Relaxed structures: F-43m GaSb(100) on P4/nmm SnO(001)

4 cells of GaSb(100) on 5 of SnO(001), with [01-1] along [120]; the film is strained by −1.7% and −1.7% in the plane and +1.8% along its normal. The learned potential PET-MAD placed the film on the substrate, for up to three pairs of terminations. DFT then relaxed up to 6 Å on each side of the interface, with the rest of the substrate held and the rest of the film rigid, and the same atoms of each slab alone.

The strained slab of F-43m GaSb(100) alone (32 Ga and 32 Sb atoms), relaxed in r2SCAN+rVV10:
64
Lattice="3.7972 7.5945 0 -7.5945 3.7972 0 0 0 35.84" pbc="T T F"
Ga -0.991 2.17 6.818
Ga -2.89 7.866 6.816
Sb -3.255 3.302 6.899
Sb -6.321 4.836 6.9
Sb 2.441 5.201 6.897
Sb -0.626 6.734 6.898
Ga -1.94 5.019 8.556
Ga -5.738 6.917 8.556
Ga -0.042 8.815 8.556
Ga -3.84 10.713 8.556
Sb -0.048 4.057 10.141
Sb -3.832 5.98 10.141
Sb 1.863 7.879 10.141
Sb -1.947 9.753 10.141
Ga -0.99 2.17 11.696
Ga -4.787 4.069 11.696
Ga 0.909 5.968 11.696
Ga -2.889 7.866 11.696
Sb -2.889 3.12 13.251
Sb -6.686 5.018 13.251
Sb -0.99 6.917 13.251
Sb -4.787 8.816 13.251
Ga -1.939 5.018 14.807
Ga -5.737 6.917 14.807
Ga -0.041 8.816 14.807
Ga -3.838 10.714 14.807
Sb -0.041 4.069 16.362
Sb -3.838 5.968 16.362
Sb 1.858 7.866 16.362
Sb -1.939 9.765 16.362
Ga -0.99 2.17 17.918
Ga -4.787 4.069 17.918
Ga 0.909 5.968 17.918
Ga -2.889 7.866 17.918
Sb -2.889 3.12 19.473
Sb -6.686 5.018 19.473
Sb -0.99 6.917 19.473
Sb -4.787 8.816 19.473
Ga -1.939 5.018 21.029
Ga -5.737 6.917 21.029
Ga -0.041 8.816 21.029
Ga -3.838 10.714 21.029
Sb -0.041 4.069 22.584
Sb -3.838 5.968 22.584
Sb 1.858 7.866 22.584
Sb -1.939 9.765 22.584
Ga -0.99 2.17 24.14
Ga -4.787 4.069 24.14
Ga 0.909 5.968 24.14
Ga -2.889 7.866 24.14
Sb -2.898 3.13 25.687
Sb -6.673 5.014 25.687
Sb -0.978 6.912 25.687
Sb -4.796 8.826 25.687
Ga -1.937 5.02 27.287
Ga -5.732 6.917 27.287
Ga -0.036 8.816 27.287
Ga -3.836 10.716 27.287
Sb -0.195 3.757 28.909
Sb -3.671 6.293 28.914
Sb 2.025 8.191 28.914
Sb -2.094 9.452 28.909
Ga -4.776 4.074 29.04
Ga 0.92 5.973 29.04

The interface (32 Ga, 50 O, 32 Sb and 50 Sn atoms), relaxed in r2SCAN+rVV10:
164
Lattice="3.7972 7.5945 0 -7.5945 3.7972 0 0 0 64" pbc="T T F"
Sn -3.802 1.901 7.494
Sn -0.005 1.901 7.494
Sn -3.802 5.698 7.494
Sn -0.005 5.698 7.494
Sn -3.802 9.496 7.494
O -0.006 0.004 8.656
O -1.905 1.902 8.656
O -3.803 3.801 8.656
O -0.006 3.801 8.656
O -5.702 5.699 8.656
O -1.905 5.699 8.656
O 1.892 5.699 8.656
O -3.803 7.598 8.656
O -0.006 7.598 8.656
O -1.905 9.496 8.656
Sn -5.7 3.8 9.809
Sn -1.903 3.8 9.809
Sn 1.894 3.8 9.809
Sn -1.903 7.598 9.809
Sn 1.894 7.598 9.809
Sn -3.797 1.899 12.4
Sn 0 1.899 12.4
Sn -3.797 5.696 12.4
Sn 0 5.696 12.4
Sn -3.797 9.493 12.4
O 0 0 13.552
O -1.899 1.899 13.552
O -3.797 3.797 13.552
O 0 3.797 13.552
O -5.696 5.696 13.552
O -1.899 5.696 13.552
O 1.899 5.696 13.552
O -3.797 7.594 13.552
O 0 7.594 13.552
O -1.899 9.493 13.552
Sn -5.696 3.797 14.703
Sn -1.899 3.797 14.703
Sn 1.899 3.797 14.703
Sn -1.899 7.594 14.703
Sn 1.899 7.594 14.703
Sn -3.797 1.899 17.171
Sn 0 1.899 17.171
Sn -3.797 5.696 17.171
Sn 0 5.696 17.171
Sn -3.797 9.493 17.171
O 0 0 18.322
O -1.899 1.899 18.322
O -3.797 3.797 18.322
O 0 3.797 18.322
O -5.696 5.696 18.322
O -1.899 5.696 18.322
O 1.899 5.696 18.322
O -3.797 7.594 18.322
O 0 7.594 18.322
O -1.899 9.493 18.322
Sn -5.696 3.797 19.474
Sn -1.899 3.797 19.474
Sn 1.899 3.797 19.474
Sn -1.899 7.594 19.474
Sn 1.899 7.594 19.474
Sn -3.797 1.899 21.941
Sn 0 1.899 21.941
Sn -3.797 5.696 21.941
Sn 0 5.696 21.941
Sn -3.797 9.493 21.941
O 0 0 23.093
O -1.899 1.899 23.093
O -3.797 3.797 23.093
O 0 3.797 23.093
O -5.696 5.696 23.093
O -1.899 5.696 23.093
O 1.899 5.696 23.093
O -3.797 7.594 23.093
O 0 7.594 23.093
O -1.899 9.493 23.093
Sn -5.696 3.797 24.245
Sn -1.899 3.797 24.245
Sn 1.899 3.797 24.245
Sn -1.899 7.594 24.245
Sn 1.899 7.594 24.245
Sn -0.059 1.844 26.847
Sn -3.777 5.617 26.757
Sn 0.016 5.764 26.776
Sn -3.721 9.573 26.837
Sn -3.79 1.912 26.971
O -1.886 5.682 27.846
O -3.797 7.578 27.82
O 0.041 3.812 27.9
O -5.702 5.699 27.889
O 1.938 5.684 27.937
O 0.026 7.575 28.034
O -1.874 1.929 28.116
O -7.58 3.814 28.078
O -3.798 3.833 28.096
O -1.915 9.504 28.088
Sn -5.667 7.585 28.839
Sn -1.96 7.525 29.15
Sn -1.842 3.877 29.185
Sn -5.679 3.851 29.271
Sn 1.896 7.591 29.271
Sb -0.132 9.47 31.148
Sb -5.088 7.18 31.472
Ga -6.955 4.959 32.077
Ga -4.392 9.878 32.123
Ga -3.032 3.35 33.088
Ga -0.793 7.864 33.079
Sb 1.154 6.434 34.032
Sb -0.746 2.648 34.073
Sb -4.982 4.726 34.104
Sb -3.037 8.517 34.177
Ga 1.884 8.437 35.646
Ga 0.017 4.638 35.657
Ga -3.83 6.524 35.694
Ga -1.893 10.336 35.706
Sb -1.91 5.578 37.238
Sb -5.707 7.477 37.238
Sb -0.011 9.375 37.238
Sb -3.808 11.274 37.238
Ga -2.859 3.679 38.794
Ga -6.656 5.578 38.794
Ga -0.961 7.477 38.794
Ga -4.758 9.375 38.794
Sb -0.961 2.73 40.349
Sb -4.758 4.629 40.349
Sb 0.938 6.527 40.349
Sb -2.859 8.426 40.349
Ga -0.011 4.629 41.905
Ga -3.808 6.527 41.905
Ga 1.887 8.426 41.905
Ga -1.91 10.325 41.905
Sb -1.91 5.578 43.46
Sb -5.707 7.477 43.46
Sb -0.011 9.375 43.46
Sb -3.808 11.274 43.46
Ga -2.859 3.679 45.016
Ga -6.656 5.578 45.016
Ga -0.961 7.477 45.016
Ga -4.758 9.375 45.016
Sb -0.961 2.73 46.571
Sb -4.758 4.629 46.571
Sb 0.938 6.527 46.571
Sb -2.859 8.426 46.571
Ga -0.011 4.629 48.127
Ga -3.808 6.527 48.127
Ga 1.887 8.426 48.127
Ga -1.91 10.325 48.127
Sb -1.91 5.578 49.682
Sb -5.707 7.477 49.682
Sb -0.011 9.375 49.682
Sb -3.808 11.274 49.682
Ga -2.867 3.657 51.246
Ga -6.645 5.598 51.243
Ga -0.949 7.496 51.243
Ga -4.766 9.353 51.246
Sb -0.951 2.74 52.827
Sb -4.75 4.642 52.826
Sb 0.946 6.54 52.826
Sb -2.85 8.436 52.827
Ga -0.499 4.89 54.287
Ga -3.312 6.295 54.292
Ga 2.384 8.194 54.292
Ga -2.398 10.586 54.287
Sb -1.933 5.535 56.291
Sb -3.831 11.231 56.291

The strained slab of F-43m GaSb(100) alone (32 Ga and 32 Sb atoms), relaxed in r2SCAN+rVV10:
64
Lattice="3.7972 7.5945 0 -7.5945 3.7972 0 0 0 40.32" pbc="T T F"
Sb 1.192 4.063 7.558
Sb -0.706 9.759 7.558
Ga -2.987 3.2 9.312
Ga -6.321 6.026 9.311
Ga -0.625 7.924 9.311
Ga -4.886 8.895 9.312
Sb -0.892 2.642 10.793
Sb -4.618 4.685 10.793
Sb 1.078 6.583 10.793
Sb -2.791 8.338 10.793
Ga 0.003 4.658 12.313
Ga -1.895 10.353 12.313
Ga -3.77 6.544 12.427
Ga 1.926 8.443 12.427
Sb -1.878 5.601 13.931
Sb -5.675 7.499 13.931
Sb 0.021 9.398 13.931
Sb -3.777 11.296 13.931
Ga -2.827 3.702 15.487
Ga -6.625 5.601 15.487
Ga -0.929 7.499 15.487
Ga -4.726 9.398 15.487
Sb -0.929 2.753 17.042
Sb -4.726 4.651 17.042
Sb 0.97 6.55 17.042
Sb -2.827 8.449 17.042
Ga 0.021 4.651 18.598
Ga -3.777 6.55 18.598
Ga 1.919 8.449 18.598
Ga -1.878 10.347 18.598
Sb -1.878 5.601 20.154
Sb -5.675 7.499 20.154
Sb 0.021 9.398 20.154
Sb -3.777 11.296 20.154
Ga -2.827 3.702 21.709
Ga -6.625 5.601 21.709
Ga -0.929 7.499 21.709
Ga -4.726 9.398 21.709
Sb -0.929 2.753 23.264
Sb -4.726 4.651 23.264
Sb 0.97 6.55 23.264
Sb -2.827 8.449 23.264
Ga 0.021 4.651 24.82
Ga -3.777 6.55 24.82
Ga 1.919 8.449 24.82
Ga -1.878 10.347 24.82
Sb -1.878 5.601 26.375
Sb -5.675 7.499 26.375
Sb 0.021 9.398 26.375
Sb -3.777 11.296 26.375
Ga -2.835 3.68 27.94
Ga -6.613 5.62 27.936
Ga -0.917 7.519 27.936
Ga -4.734 9.376 27.94
Sb -0.919 2.763 29.52
Sb -4.718 4.665 29.519
Sb 0.978 6.563 29.519
Sb -2.818 8.459 29.52
Ga -0.467 4.912 30.98
Ga -3.28 6.318 30.985
Ga 2.416 8.216 30.985
Ga -2.366 10.608 30.98
Sb -1.901 5.558 32.985
Sb -3.799 11.253 32.985
